Relaxed surfaces of CaAs (P-62m)

Miller indices refer to the conventional cell with roughly a = 7.9 Å, c = 5.9 Å. A slab's termination, or an adsorbate's site, needn't be the most stable one. Unless it was free, the lattice is the bulk crystal's, which may come from another functional.

A (11-20) slab (18 As and 18 Ca atoms), relaxed in r2SCAN+rVV10 with the first 12 atoms held:
36
Lattice="5.8843 0 0 0 13.5633 0 0 0 25.6676" pbc="T T F"
Ca 0 6.782 11.425
Ca 0 2.14 11.635
Ca 0 11.424 11.635
As 1.694 0 12.87
As 4.19 0 12.87
As 1.278 4.521 12.87
As 4.607 4.521 12.87
As 1.278 9.042 12.87
As 4.607 9.042 12.87
Ca 2.942 6.782 14.041
Ca 2.942 2.377 14.242
Ca 2.942 11.187 14.242
Ca 0 0 7.789
Ca 0 4.644 7.974
Ca 0 8.919 7.974
As 1.285 2.265 8.935
As 4.599 2.265 8.935
As 1.715 6.782 8.907
As 4.17 6.782 8.907
As 1.285 11.298 8.935
As 4.599 11.298 8.935
Ca 2.942 0 10.136
Ca 2.942 4.396 10.337
Ca 2.942 9.167 10.337
Ca 0 0 15.322
Ca 0 4.653 15.538
Ca 0 8.91 15.538
As 1.243 2.252 16.838
As 4.641 2.252 16.838
As 1.68 6.782 16.805
As 4.204 6.782 16.805
As 1.243 11.311 16.838
As 4.641 11.311 16.838
Ca 2.942 0 17.648
Ca 2.942 4.391 17.81
Ca 2.942 9.172 17.81

A (30-34) slab (54 As and 54 Ca atoms), relaxed in r2SCAN+rVV10 with the first 36 atoms held:
108
Lattice="7.8308 0 0 0 32.3648 0 0 0 25.2579" pbc="T T F"
As 3.915 2.012 11.234
As 3.915 23.588 11.234
As 3.915 28.966 11.209
Ca 2.68 10.31 11.33
Ca 5.287 15.7 11.333
Ca 5.087 4.814 11.396
Ca 2.471 20.997 11.396
Ca 5.287 26.294 11.459
Ca 2.68 31.684 11.462
As 3.915 7.617 11.558
As 3.915 13.027 11.583
As 3.915 18.405 11.558
As 0 5.495 12.442
As 0 0.117 12.467
As 0 10.905 12.467
Ca 1.171 13.708 12.629
Ca 6.595 19.203 12.563
Ca 1.372 24.593 12.566
Ca 6.386 29.89 12.629
Ca 1.372 2.822 12.692
Ca 6.595 8.212 12.695
As 0 16.51 12.791
As 0 21.921 12.816
As 0 27.299 12.791
As 3.915 9.011 13.7
As 3.915 14.389 13.675
As 3.915 19.799 13.7
Ca 5.287 1.122 13.799
Ca 2.68 28.097 13.796
Ca 2.471 6.419 13.862
Ca 5.287 11.716 13.925
Ca 2.68 17.106 13.928
Ca 5.087 22.601 13.862
As 3.915 3.827 14.024
As 3.915 25.404 14.024
As 3.915 30.814 14.049
As 0.018 2.427 7.638
Ca 6.654 16.043 7.747
Ca 1.203 10.664 7.768
As 0.003 18.832 7.807
Ca 1.215 21.49 7.82
As 0.017 24.199 7.831
Ca 6.621 26.856 7.811
As 7.807 29.494 7.754
Ca 1.188 32.138 7.816
Ca 6.618 5.06 7.873
As 0.057 13.417 7.919
As 7.602 8.111 8.107
As 3.951 5.68 8.743
As 3.852 11.105 8.68
Ca 2.562 3.199 8.784
Ca 4.82 8.416 8.832
As 4.022 16.553 8.753
Ca 2.831 13.872 8.931
Ca 2.677 24.899 8.885
Ca 5.249 30.285 8.886
Ca 5.085 19.288 8.99
As 3.872 0.599 9.109
As 3.872 22.195 9.07
As 3.972 27.609 9.081
Ca 6.576 1.384 10.044
Ca 6.285 12.077 10.037
Ca 1.513 17.43 10.043
As 7.799 20.046 10.002
Ca 1.52 6.64 10.091
As 0.052 14.721 10.074
As 0.034 25.491 10.054
Ca 1.223 28.275 10.143
As 0.286 9.339 10.227
Ca 6.569 22.81 10.163
As 7.827 30.979 10.202
As 0.011 4.043 10.285
As 0.286 18.077 15.031
As 0.011 23.372 14.973
Ca 6.569 4.605 15.095
As 7.827 28.801 15.056
Ca 1.223 31.505 15.115
As 0.034 1.925 15.203
Ca 1.513 9.986 15.214
As 0.052 12.695 15.184
Ca 6.285 15.339 15.221
Ca 1.52 20.776 15.167
Ca 6.576 26.032 15.214
As 7.799 7.37 15.256
As 3.872 26.817 16.149
As 3.872 5.22 16.188
As 3.972 32.172 16.177
Ca 5.085 8.128 16.268
Ca 2.831 13.543 16.327
Ca 2.677 2.517 16.373
Ca 4.82 19 16.425
Ca 5.249 29.496 16.372
As 4.022 10.863 16.504
As 3.951 21.735 16.515
Ca 2.562 24.216 16.474
As 3.852 16.311 16.578
As 7.602 19.305 17.151
As 0.057 13.998 17.339
Ca 6.621 0.559 17.447
As 0.017 3.216 17.427
Ca 1.215 5.926 17.438
Ca 6.618 22.356 17.385
Ca 1.188 27.643 17.442
As 0.003 8.583 17.451
Ca 6.654 11.372 17.511
Ca 1.203 16.752 17.49
As 7.807 30.286 17.504
As 0.018 24.988 17.62

A (10-11) slab (36 As and 36 Ca atoms), relaxed in r2SCAN+rVV10 with the first 26 atoms held:
72
Lattice="9.7952 0 0 3.5349 14.3559 0 0 0 28.3534" pbc="T T F"
Ca 11.188 6.455 11.954
Ca 8.057 13.633 11.954
As 9.432 4.113 12.471
As 6.302 11.291 12.471
Ca 7.496 1.772 12.619
Ca 4.366 8.95 12.619
As 4.553 1.985 13.234
As 11.218 9.163 13.234
Ca 1.56 2.028 13.357
Ca 8.225 9.206 13.357
As 6.302 7.02 13.952
As 12.967 14.198 13.952
Ca 4.205 4.828 14.177
Ca 10.87 12.006 14.177
As 10.967 4.783 14.401
As 7.837 11.961 14.401
Ca 8.057 4.861 14.997
Ca 4.927 12.039 14.997
As 6.052 2.639 15.119
As 2.922 9.817 15.119
Ca 4.205 0.337 15.734
Ca 10.87 7.515 15.734
As 1.172 0.511 15.882
As 7.837 7.689 15.882
Ca 8.057 0.818 16.399
Ca 4.927 7.996 16.399
Ca 4.052 12.093 7.721
As 2.893 9.595 7.983
As 6.007 2.612 8.062
Ca 4.139 0.464 8.356
Ca 10.668 7.493 8.387
As 1.091 0.412 8.614
As 7.802 7.715 8.705
Ca 4.81 7.53 8.856
Ca 7.788 0.582 9
As 9.45 12.64 9.395
As 2.721 5.471 9.465
Ca 10.455 3.256 9.799
Ca 7.404 10.416 9.83
As 4.368 10.369 9.92
As 7.51 3.243 9.988
Ca 4.566 3.361 10.474
Ca 11.207 10.503 10.469
As 2.447 1.048 10.651
As 9.183 8.304 10.728
Ca 7.379 5.945 11.16
Ca 4.188 13.14 11.325
As 4.279 6.164 11.386
As 10.926 13.29 11.401
As 3.186 5.717 16.963
Ca 7.944 10.464 17.024
As 9.898 12.805 17.008
Ca 1.199 3.321 17.159
As 8.061 3.523 17.625
As 5.101 10.786 17.7
Ca 5.033 3.6 17.847
Ca 11.871 10.696 17.811
As 3.068 1.419 18.314
Ca 7.779 6.307 18.545
As 9.886 8.545 18.462
Ca 4.636 13.586 18.615
As 4.768 6.375 18.881
As 11.261 13.324 19.123
Ca 8.332 13.835 19.298
Ca 1.84 6.2 19.517
As 9.436 4.128 19.646
As 6.501 11.392 19.726
Ca 7.445 2.009 20.025
Ca 4.601 9.075 19.977
As 4.531 2.113 20.277
As 11.528 9.003 20.343
Ca 9.372 10.71 20.316

A (11-22) slab (30 As and 30 Ca atoms), relaxed in r2SCAN+rVV10 with the first 18 atoms held:
60
Lattice="9.7952 0 0 0 13.5633 0 0 0 25.3348" pbc="T T F"
Ca 8.225 6.782 10.643
Ca 8.057 2.14 10.769
Ca 8.057 11.424 10.769
Ca 1.236 0 12.214
Ca 1.075 4.405 12.335
Ca 1.075 9.158 12.335
As 7.837 4.521 12.532
As 2.922 6.782 12.508
As 7.837 9.042 12.532
As 3.172 2.261 12.841
As 3.172 11.303 12.841
As 8.088 0 12.865
Ca 5.095 0 12.995
Ca 4.927 4.642 13.121
Ca 4.927 8.921 13.121
Ca 7.901 6.782 14.566
Ca 7.74 2.377 14.687
Ca 7.74 11.187 14.687
Ca 7.518 0 7.688
Ca 7.403 4.553 7.677
Ca 7.403 9.01 7.677
As 9.21 6.782 7.808
As 9.404 2.262 8.008
As 4.505 4.458 8.037
As 4.505 9.105 8.037
As 9.404 11.301 8.008
As 4.631 0 8.051
Ca 1.55 0 8.215
Ca 1.431 4.67 8.313
Ca 1.431 8.893 8.313
Ca 4.282 6.782 9.843
Ca 4.079 2.319 9.994
Ca 4.079 11.244 9.994
As 5.98 0 10.129
As 1.096 2.254 10.098
As 1.096 11.309 10.098
As 6.116 4.478 10.269
As 6.116 9.085 10.269
As 1.386 6.782 10.472
As 9.661 0 14.924
As 4.772 2.255 14.945
As 4.772 11.308 14.945
As 0.123 4.566 15.228
As 0.123 8.997 15.228
As 5.068 6.782 15.304
Ca 2.106 6.782 15.353
Ca 1.87 2.126 15.529
Ca 1.87 11.437 15.529
Ca 4.788 0 17.044
Ca 4.687 4.36 17.073
Ca 4.687 9.203 17.073
As 1.541 4.586 17.295
As 1.541 8.978 17.295
As 6.516 6.782 17.363
As 1.783 0 17.504
As 6.709 2.253 17.473
As 6.709 11.31 17.473
Ca 8.619 0 17.674
Ca 8.453 4.493 17.746
Ca 8.453 9.07 17.746

A (10-12) slab (24 As and 24 Ca atoms), relaxed in r2SCAN+rVV10 with the first 20 atoms held:
48
Lattice="7.8308 0 0 0 14.7847 0 0 0 26.3339" pbc="T T F"
As 3.915 11.58 11.136
Ca 5.287 14.256 11.335
Ca 6.595 6.647 11.429
As 0 9.34 11.654
As 3.915 2.102 12.008
Ca 2.471 4.684 12.281
Ca 1.171 12.076 12.281
As 3.915 7.266 12.553
As 0 0.028 12.908
Ca 6.595 2.721 13.132
Ca 5.287 9.896 13.227
As 3.915 12.573 13.426
As 0 5.358 13.835
Ca 1.372 8.035 14.034
Ca 2.68 0.425 14.128
As 3.915 3.119 14.353
As 0 10.665 14.708
Ca 5.087 5.855 14.98
Ca 6.386 13.247 14.98
As 0 1.045 15.252
As 7.827 12.822 7.638
Ca 6.6 0.596 8.01
As 7.806 3.236 8.427
Ca 1.256 5.784 8.872
Ca 2.6 13.196 8.871
As 3.954 1.016 9.299
As 0.018 8.376 9.322
Ca 6.631 10.978 9.521
Ca 5.12 3.635 9.681
As 0.023 13.647 10.032
As 3.886 6.284 10.181
Ca 1.363 1.499 10.525
Ca 2.655 8.928 10.49
As 7.793 4.042 10.805
As 3.957 8.547 15.539
Ca 1.256 3.66 15.794
Ca 2.622 11.125 15.88
As 0.006 6.326 16.184
As 3.875 13.747 16.384
Ca 5.099 1.625 16.739
Ca 6.597 8.944 16.767
As 3.823 4.141 16.889
As 7.782 11.636 17.093
Ca 2.642 6.799 17.439
Ca 1.314 14.242 17.535
As 3.918 9.349 17.945
Ca 5.124 12.02 18.376
As 3.952 14.616 18.745
